Relaxed surfaces of ZrAuZn2 (Fm-3m)

Miller indices refer to the conventional cell with roughly a = 6.5 Å. A slab's termination, or an adsorbate's site, needn't be the most stable one. Unless it was free, the lattice is the bulk crystal's, which may come from another functional.

A (110) slab (4 Au, 8 Zn and 4 Zr atoms), relaxed in RPBE with the first 8 atoms held:
16
Lattice="4.6149 0 0 0 6.5265 0 0 0 21.9224" pbc="T T F"
Au 2.307 0 9.807
Zn 0 1.632 9.807
Zr 2.307 3.263 9.807
Zn 0 4.895 9.807
Zr 0 0 12.115
Zn 2.307 1.632 12.115
Au 0 3.263 12.115
Zn 2.307 4.895 12.115
Zn 2.307 1.741 7.171
Zn 2.307 4.785 7.171
Zr 0 0 7.589
Au 0 3.263 7.648
Au 2.307 0 14.275
Zr 2.307 3.263 14.333
Zn 0 1.522 14.752
Zn 0 5.005 14.752

A (110) slab (4 Au, 8 Zn and 4 Zr atoms), relaxed in RPBE with the first 8 atoms held:
16
Lattice="4.6149 0 0 0 6.5265 0 0 0 21.9224" pbc="T T F"
Zn 2.307 1.741 5.921
Zn 2.307 4.785 5.921
Zr 0 0 6.339
Au 0 3.263 6.398
Au 2.307 0 8.557
Zn 0 1.632 8.557
Zr 2.307 3.263 8.557
Zn 0 4.895 8.557
Zn 2.307 1.63 10.792
Au 0 3.263 10.782
Zn 2.307 4.896 10.792
Zr 0 0 11.087
Au 2.307 0 13.016
Zr 2.307 3.263 13.019
Zn 0 1.573 13.58
Zn 0 4.954 13.58

A (110) slab with N added as an adsorbate (8 Au, 1 N, 16 Zn and 8 Zr atoms), relaxed in RPBE with the first 16 atoms held:
33
Lattice="4.6149 6.5265 0 -4.6149 6.5265 0 0 0 21.9224" pbc="T T F"
Zn -2.307 4.785 5.921
Zn 2.307 4.785 5.921
Zn -2.307 8.268 5.921
Zn 2.307 8.268 5.921
Zr 0 0 6.339
Zr 0 6.526 6.339
Au 0 3.263 6.398
Au 0 9.79 6.398
Zn 0 1.632 8.557
Zr -2.307 3.263 8.557
Zr 2.307 3.263 8.557
Zn 0 4.895 8.557
Au -2.307 6.526 8.557
Au 2.307 6.526 8.557
Zn 0 8.158 8.557
Zn 0 11.421 8.557
Au -0.003 3.263 10.716
Au 0.001 9.79 10.723
Zn -2.379 4.863 10.848
Zn 2.236 8.19 10.848
Zn 2.375 4.861 10.851
Zn -2.24 8.192 10.851
Zr -0.004 0.119 11.113
Zr -0.004 6.408 11.113
Au -2.318 6.527 13.023
Au 2.297 6.526 13.023
Zr -1.726 3.263 13.175
Zr 1.699 3.263 13.171
Zn 0.003 8.449 13.367
Zn 0.003 11.131 13.367
Zn -0.012 0.908 13.927
Zn -0.012 5.619 13.927
N -0.011 3.262 14.213

A (110) slab (8 Au, 16 Zn and 8 Zr atoms), relaxed in RPBE with the first 16 atoms held:
32
Lattice="4.6149 6.5265 0 -4.6149 6.5265 0 0 0 21.9224" pbc="T T F"
Zn -2.307 4.785 5.921
Zn 2.307 4.785 5.921
Zn -2.307 8.268 5.921
Zn 2.307 8.268 5.921
Zr 0 0 6.339
Zr 0 6.526 6.339
Au 0 3.263 6.398
Au 0 9.79 6.398
Zn 0 1.632 8.557
Zr -2.307 3.263 8.557
Zr 2.307 3.263 8.557
Zn 0 4.895 8.557
Au -2.307 6.526 8.557
Au 2.307 6.526 8.557
Zn 0 8.158 8.557
Zn 0 11.421 8.557
Au 0.001 3.263 10.743
Au 0 9.79 10.709
Zn -2.356 4.84 10.852
Zn 2.357 4.84 10.852
Zn -2.258 8.213 10.852
Zn 2.259 8.213 10.852
Zr 0 0.075 11.112
Zr 0 6.452 11.112
Au -2.307 6.527 12.972
Au 2.308 6.526 12.972
Zr -1.714 3.263 13.132
Zr 1.715 3.263 13.131
Zn 0 8.436 13.324
Zn 0 11.144 13.324
Zn 0 1.09 13.878
Zn 0 5.437 13.878
